Relaxed structures: Cmcm TiSi2(010) on I4/mcm CuAl2(110)

5 cells of TiSi2(010) on 3 of CuAl2(110), with [10-1] along [1-1-1]; the film is strained by −0.1% and −2.9% in the plane and +1.0% along its normal. The learned potential PET-MAD placed the film on the substrate, for up to three pairs of terminations. DFT then relaxed up to 6 Å on each side of the interface, with the rest of the substrate held and the rest of the film rigid, and the same atoms of each slab alone.

The interface (36 Al, 18 Cu, 40 Si and 20 Ti atoms), relaxed in r2SCAN+rVV10:
114
Lattice="-2.3956 4.2355 0 -11.9781 -4.2355 0 0 0 38.4" pbc="T T F"
Al -11.981 -2.114 6.992
Al -7.19 -2.114 6.992
Al -4.795 2.121 6.992
Cu -13.176 0.002 7.431
Cu -10.779 0 7.427
Cu -8.385 0.002 7.431
Cu -5.988 0 7.427
Cu -3.594 0.002 7.431
Cu -1.197 0 7.427
Al -9.583 -2.116 8.14
Al -7.187 2.119 8.14
Al -2.396 2.119 8.14
Al -11.979 -3.481 9.533
Al -11.98 -0.746 9.531
Al -7.188 -0.746 9.531
Al -2.397 -0.746 9.531
Al -9.584 0.754 9.533
Al -4.792 0.754 9.533
Al -9.582 -2.117 10.866
Al -7.186 2.118 10.866
Al -2.395 2.118 10.866
Cu -13.176 0 11.618
Cu -10.78 0 11.618
Cu -8.385 0 11.618
Cu -5.989 0 11.618
Cu -3.593 0 11.618
Cu -1.198 0 11.618
Al -11.978 -2.118 12.388
Al -7.187 -2.118 12.388
Al -4.791 2.118 12.388
Al -9.567 -0.826 13.669
Al -4.802 -0.769 13.706
Al -11.963 0.718 13.732
Al -7.183 0.764 13.707
Al -2.415 0.816 13.673
Al -2.418 3.508 13.729
Al -11.987 -2.131 15.109
Al -4.837 2.186 15.145
Al -7.151 -2.196 15.153
Cu -3.645 0.081 15.749
Cu -10.723 -0.126 15.782
Cu -8.343 -0.088 15.751
Cu -13.184 -0.014 15.839
Cu -5.995 -0.003 15.838
Cu -1.267 0.098 15.791
Al -9.518 -2.274 16.873
Al -2.462 2.248 16.9
Al -7.204 2.11 17.025
Al -2.556 -0.566 17.829
Al -9.465 0.556 17.824
Al -12.021 -3.537 17.874
Al -7.162 -0.992 17.883
Al -11.933 -0.733 17.87
Al -4.839 0.99 17.878
Ti -8.687 -2.938 19.823
Ti -3.39 2.889 19.831
Ti -4.368 -0.572 19.951
Ti -7.716 0.525 19.966
Ti -12.038 -2.137 20.072
Si -9.883 -0.821 20.305
Si -13.231 -0.018 20.312
Si -2.203 0.771 20.315
Si -6.591 -1.653 20.428
Si -5.492 1.606 20.422
Si -10.325 -2.569 21.977
Si -2.667 -0.879 21.987
Si -9.42 0.827 21.986
Si -1.763 2.523 21.98
Si -6.042 -0.023 22.051
Ti -8.209 -1.292 22.678
Ti -11.549 -0.452 22.663
Ti -0.538 0.404 22.664
Ti -3.877 1.241 22.678
Ti -7.241 2.094 22.688
Si -8.681 -2.994 24.645
Si -12.033 -2.142 24.643
Si -3.406 2.945 24.644
Si -6.528 -1.719 24.672
Si -9.878 -0.874 24.667
Si -4.363 -0.453 24.653
Si -13.231 -0.024 24.662
Si -7.724 0.403 24.652
Si -2.209 0.825 24.668
Si -5.559 1.669 24.673
Ti -10.356 -2.566 26.657
Ti -2.69 -0.871 26.657
Ti -6.044 -0.024 26.657
Ti -9.397 0.823 26.657
Ti -1.731 2.517 26.657
Si -8.2 -1.295 27.294
Si -11.554 -0.448 27.294
Si -0.534 0.399 27.294
Si -3.888 1.246 27.294
Si -7.242 2.093 27.294
Si -8.68 -2.988 28.911
Si -12.033 -2.141 28.911
Si -4.367 -0.446 28.911
Si -7.721 0.401 28.911
Si -3.409 2.942 28.911
Ti -6.523 -1.717 29.435
Ti -9.876 -0.87 29.435
Ti -13.23 -0.023 29.435
Ti -2.211 0.824 29.435
Ti -5.564 1.671 29.435
Si -10.351 -2.561 31.467
Si -8.201 -1.293 31.48
Si -2.685 -0.867 31.467
Si -11.555 -0.446 31.48
Si -6.039 -0.02 31.467
Si -0.535 0.401 31.48
Si -9.393 0.827 31.467
Si -3.889 1.248 31.48
Si -7.242 2.095 31.48
Si -1.727 2.522 31.467

The strained slab of Cmcm TiSi2(010) alone (40 Si and 20 Ti atoms), relaxed in r2SCAN+rVV10:
60
Lattice="-2.3956 4.2355 0 -11.9781 -4.2355 0 0 0 25.6" pbc="T T F"
Si -13.234 -0.052 6.448
Si -5.58 1.683 6.48
Ti -3.415 2.938 6.929
Ti -8.702 -3.062 6.979
Ti -12.043 -2.173 6.964
Ti -4.38 -0.436 6.966
Ti -7.718 0.445 6.98
Si -6.543 -1.698 7.432
Si -9.876 -0.917 7.441
Si -2.223 0.816 7.491
Si -10.395 -2.778 8.852
Si -6.029 0.151 8.862
Si -1.706 2.683 8.852
Si -5.13 3.187 8.856
Si -9.407 0.812 9.013
Ti -8.21 -1.307 9.672
Ti -11.493 -0.529 9.715
Ti -0.629 0.421 9.705
Ti -3.817 1.207 9.705
Ti -7.318 2.15 9.714
Si -8.689 -3.014 11.657
Si -12.044 -2.161 11.672
Si -6.539 -1.717 11.692
Si -9.881 -0.896 11.692
Si -4.376 -0.451 11.671
Si -13.241 -0.041 11.674
Si -7.73 0.401 11.657
Si -2.222 0.813 11.697
Si -5.574 1.664 11.674
Si -3.419 2.931 11.656
Ti -10.366 -2.577 13.688
Ti -2.7 -0.882 13.688
Ti -6.054 -0.035 13.688
Ti -9.408 0.812 13.688
Ti -1.742 2.506 13.688
Si -8.21 -1.306 14.325
Si -11.564 -0.459 14.325
Si -0.544 0.388 14.325
Si -3.898 1.235 14.325
Si -7.252 2.082 14.325
Si -8.69 -2.999 15.943
Si -12.044 -2.152 15.943
Si -4.378 -0.458 15.943
Si -7.732 0.39 15.943
Si -3.42 2.931 15.943
Ti -6.533 -1.728 16.466
Ti -9.887 -0.881 16.466
Ti -13.241 -0.034 16.466
Ti -2.221 0.813 16.466
Ti -5.575 1.66 16.466
Si -10.362 -2.572 18.499
Si -8.211 -1.304 18.511
Si -2.696 -0.878 18.499
Si -11.565 -0.457 18.511
Si -6.05 -0.031 18.499
Si -0.545 0.39 18.511
Si -9.403 0.816 18.499
Si -3.899 1.237 18.511
Si -7.253 2.084 18.511
Si -1.738 2.511 18.499

The interface (36 Al, 18 Cu, 40 Si and 20 Ti atoms), relaxed in r2SCAN+rVV10:
114
Lattice="-2.3956 4.2355 0 -11.9781 -4.2355 0 0 0 38.4" pbc="T T F"
Al -11.986 -3.487 7.006
Al -11.983 -0.738 7.004
Al -7.192 -0.738 7.004
Al -2.401 -0.738 7.004
Al -9.591 0.748 7.006
Al -4.8 0.748 7.006
Al -9.587 -2.114 8.255
Al -7.191 2.121 8.255
Al -2.4 2.121 8.255
Cu -13.179 0.005 9.14
Cu -10.784 0.005 9.143
Cu -8.388 0.005 9.14
Cu -5.993 0.005 9.143
Cu -3.597 0.005 9.14
Cu -1.202 0.005 9.143
Al -11.983 -2.112 9.843
Al -7.192 -2.112 9.843
Al -4.797 2.123 9.843
Al -9.585 -0.767 11.236
Al -4.793 -0.767 11.236
Al -11.981 0.781 11.239
Al -7.19 0.781 11.239
Al -2.399 0.781 11.239
Al -2.398 3.469 11.236
Al -11.978 -2.118 12.563
Al -7.187 -2.118 12.563
Al -4.791 2.118 12.563
Cu -13.189 -0.014 13.32
Cu -10.782 0.001 13.28
Cu -8.375 0.015 13.319
Cu -5.983 0.01 13.35
Cu -3.595 0.001 13.361
Cu -1.208 -0.005 13.351
Al -9.583 -2.116 13.934
Al -7.189 2.121 14.118
Al -2.398 2.118 14.121
Al -12.014 -0.786 15.37
Al -9.553 0.788 15.369
Al -11.972 -3.522 15.479
Al -7.198 -0.711 15.477
Al -2.375 -0.698 15.487
Al -4.822 0.71 15.484
Al -9.584 -2.119 16.567
Al -7.242 2.089 16.795
Al -2.357 2.157 16.802
Cu -10.782 0 17.291
Cu -8.427 -0.092 17.603
Cu -3.603 0.008 17.585
Cu -13.139 0.096 17.611
Cu -1.172 0.07 17.835
Al -4.806 2.124 17.806
Cu -6.03 -0.065 17.851
Al -7.261 -2.263 18.035
Al -11.905 -1.973 18.028
Ti -3.042 1.723 19.784
Ti -6.62 2.502 19.767
Ti -10.819 0.003 19.896
Ti -11.736 -3.494 20.117
Ti -7.507 -0.748 20.117
Si -1.981 -0.462 20.199
Si -5.284 0.452 20.231
Si -9.623 -2.117 20.403
Si -12.885 -1.327 20.46
Si -8.751 1.322 20.472
Si -4.831 2.122 21.901
Si -5.773 -1.209 21.996
Si -1.494 1.202 21.987
Si -9.179 -0.418 22.075
Si -12.46 0.412 22.071
Ti -7.946 -2.53 22.715
Ti -11.298 -1.711 22.714
Ti -3.636 0 22.666
Ti -6.985 0.882 22.682
Ti -2.674 3.35 22.682
Si -11.783 -3.404 24.668
Si -9.623 -2.12 24.697
Si -12.977 -1.283 24.688
Si -7.462 -0.836 24.668
Si -1.962 -0.429 24.672
Si -10.82 -0.002 24.673
Si -5.305 0.427 24.673
Si -8.663 1.278 24.689
Si -3.157 1.694 24.656
Si -6.505 2.539 24.657
Ti -5.789 -1.273 26.675
Ti -9.143 -0.425 26.675
Ti -12.497 0.422 26.675
Ti -1.477 1.269 26.675
Ti -4.831 2.116 26.675
Si -7.946 -2.543 27.312
Si -11.3 -1.696 27.312
Si -3.634 -0.002 27.312
Si -6.987 0.845 27.312
Si -2.675 3.386 27.312
Si -11.779 -3.389 28.93
Si -7.467 -0.848 28.93
Si -10.821 -0.001 28.93
Si -3.155 1.694 28.93
Si -6.509 2.541 28.93
Ti -9.622 -2.119 29.453
Ti -12.976 -1.271 29.453
Ti -1.956 -0.424 29.453
Ti -5.31 0.423 29.453
Ti -8.664 1.27 29.453
Si -7.947 -2.542 31.498
Si -11.3 -1.694 31.498
Si -5.785 -1.268 31.486
Si -9.139 -0.421 31.486
Si -3.635 0 31.498
Si -12.493 0.426 31.486
Si -6.988 0.847 31.498
Si -1.473 1.273 31.486
Si -4.827 2.12 31.486
Si -2.676 3.388 31.498

The interface (36 Al, 18 Cu, 40 Si and 20 Ti atoms), relaxed in r2SCAN+rVV10:
114
Lattice="-2.3956 4.2355 0 -11.9781 -4.2355 0 0 0 38.4" pbc="T T F"
Al -11.981 -2.114 6.843
Al -7.19 -2.114 6.843
Al -4.795 2.121 6.843
Cu -13.176 0.002 7.281
Cu -10.779 0 7.278
Cu -8.385 0.002 7.281
Cu -5.988 0 7.278
Cu -3.594 0.002 7.281
Cu -1.197 0 7.278
Al -9.583 -2.116 7.991
Al -7.187 2.119 7.991
Al -2.396 2.119 7.991
Al -11.979 -3.481 9.383
Al -11.98 -0.746 9.382
Al -7.188 -0.746 9.382
Al -2.397 -0.746 9.382
Al -9.584 0.754 9.383
Al -4.792 0.754 9.383
Al -9.582 -2.117 10.717
Al -7.186 2.118 10.717
Al -2.395 2.118 10.717
Cu -13.176 0 11.469
Cu -10.78 0 11.469
Cu -8.385 0 11.469
Cu -5.989 0 11.469
Cu -3.593 0 11.469
Cu -1.198 0 11.469
Al -11.978 -2.118 12.239
Al -7.187 -2.118 12.239
Al -4.791 2.118 12.239
Al -9.603 -0.807 13.534
Al -4.76 -0.769 13.543
Al -7.194 0.779 13.53
Al -11.991 0.741 13.586
Al -2.366 0.791 13.562
Al -2.387 3.489 13.595
Al -7.22 -2.179 14.905
Al -4.721 2.166 14.938
Al -11.986 -2.122 15.001
Cu -8.384 -0.07 15.6
Cu -5.977 -0.004 15.57
Cu -10.762 -0.047 15.659
Cu -3.573 0.049 15.677
Cu -1.194 0.043 15.7
Cu -13.164 -0.001 15.761
Al -7.186 2.105 16.346
Al -9.559 -2.124 16.701
Al -2.395 2.127 16.769
Al -7.135 -0.944 17.555
Al -4.918 0.867 17.613
Al -9.313 0.689 17.742
Al -12.018 -3.612 17.836
Al -2.552 -0.716 17.795
Al -11.845 -0.549 17.82
Si -8.706 -2.746 19.265
Si -3.055 2.843 19.304
Si -7.507 0.49 19.532
Si -11.854 -2.062 19.72
Si -4.21 -0.344 19.658
Ti -6.386 -1.671 20.203
Ti -9.762 -0.675 20.23
Ti -1.961 0.787 20.239
Ti -5.359 1.797 20.225
Ti -13.062 0.051 20.302
Si -10.181 -2.462 22.212
Si -8.04 -1.193 22.19
Si -2.49 -0.812 22.216
Si -11.384 -0.343 22.239
Si -5.872 0.059 22.181
Si -0.347 0.457 22.247
Si -9.242 0.929 22.203
Si -3.693 1.312 22.203
Si -7.068 2.176 22.202
Si -1.549 2.575 22.218
Ti -11.854 -2.059 24.249
Ti -4.192 -0.368 24.225
Ti -7.543 0.484 24.227
Ti -8.501 -2.895 24.252
Ti -3.23 3.011 24.258
Si -6.345 -1.636 24.837
Si -9.699 -0.789 24.837
Si -13.053 0.058 24.837
Si -2.033 0.906 24.837
Si -5.387 1.753 24.837
Si -10.177 -2.483 26.423
Si -2.511 -0.789 26.423
Si -5.865 0.058 26.423
Si -9.219 0.905 26.423
Si -1.553 2.599 26.423
Ti -8.02 -1.212 27.011
Ti -11.374 -0.365 27.011
Ti -0.354 0.482 27.011
Ti -3.708 1.329 27.011
Ti -7.061 2.177 27.011
Si -8.5 -2.905 29.01
Si -11.854 -2.058 29.01
Si -6.342 -1.635 29.033
Si -9.696 -0.788 29.033
Si -4.188 -0.364 29.01
Si -13.05 0.059 29.033
Si -7.541 0.483 29.01
Si -2.03 0.906 29.033
Si -5.384 1.753 29.033
Si -3.229 3.025 29.01
Ti -10.179 -2.485 30.989
Ti -2.513 -0.791 30.989
Ti -5.867 0.057 30.989
Ti -9.221 0.904 30.989
Ti -1.555 2.598 30.989
Si -8.024 -1.215 31.622
Si -11.377 -0.368 31.622
Si -0.358 0.48 31.622
Si -3.711 1.327 31.622
Si -7.065 2.174 31.622

The strained slab of Cmcm TiSi2(010) alone (40 Si and 20 Ti atoms), relaxed in r2SCAN+rVV10:
60
Lattice="-2.3956 4.2355 0 -11.9781 -4.2355 0 0 0 25.6" pbc="T T F"
Si -8.483 -2.911 6.875
Si -11.837 -2.064 6.875
Si -4.171 -0.369 6.875
Si -7.525 0.478 6.875
Si -3.213 3.019 6.875
Ti -6.327 -1.64 7.417
Ti -9.681 -0.793 7.417
Ti -13.035 0.054 7.417
Ti -2.015 0.901 7.417
Ti -5.369 1.748 7.417
Si -10.161 -2.487 9.384
Si -8.004 -1.217 9.402
Si -2.495 -0.792 9.384
Si -11.358 -0.37 9.402
Si -5.849 0.055 9.384
Si -0.339 0.478 9.402
Si -9.203 0.902 9.384
Si -3.692 1.325 9.402
Si -7.046 2.172 9.402
Si -1.537 2.596 9.384
Ti -8.485 -2.911 11.399
Ti -11.839 -2.064 11.399
Ti -4.173 -0.37 11.399
Ti -7.527 0.478 11.399
Ti -3.215 3.019 11.399
Si -6.329 -1.64 12.013
Si -9.683 -0.793 12.013
Si -13.037 0.054 12.013
Si -2.017 0.901 12.013
Si -5.371 1.748 12.013
Si -10.161 -2.488 13.599
Si -2.495 -0.794 13.599
Si -5.849 0.054 13.599
Si -9.203 0.901 13.599
Si -1.537 2.595 13.599
Ti -8.004 -1.216 14.187
Ti -11.357 -0.369 14.187
Ti -0.338 0.478 14.187
Ti -3.692 1.325 14.187
Ti -7.045 2.172 14.187
Si -8.484 -2.909 16.186
Si -11.837 -2.062 16.186
Si -6.326 -1.64 16.209
Si -9.68 -0.792 16.209
Si -4.171 -0.368 16.186
Si -13.034 0.055 16.209
Si -7.525 0.479 16.186
Si -2.014 0.902 16.209
Si -5.368 1.749 16.209
Si -3.213 3.02 16.186
Ti -10.163 -2.489 18.165
Ti -2.497 -0.795 18.165
Ti -5.851 0.052 18.165
Ti -9.205 0.899 18.165
Ti -1.539 2.593 18.165
Si -8.007 -1.219 18.798
Si -11.361 -0.372 18.798
Si -0.341 0.475 18.798
Si -3.695 1.322 18.798
Si -7.049 2.169 18.798
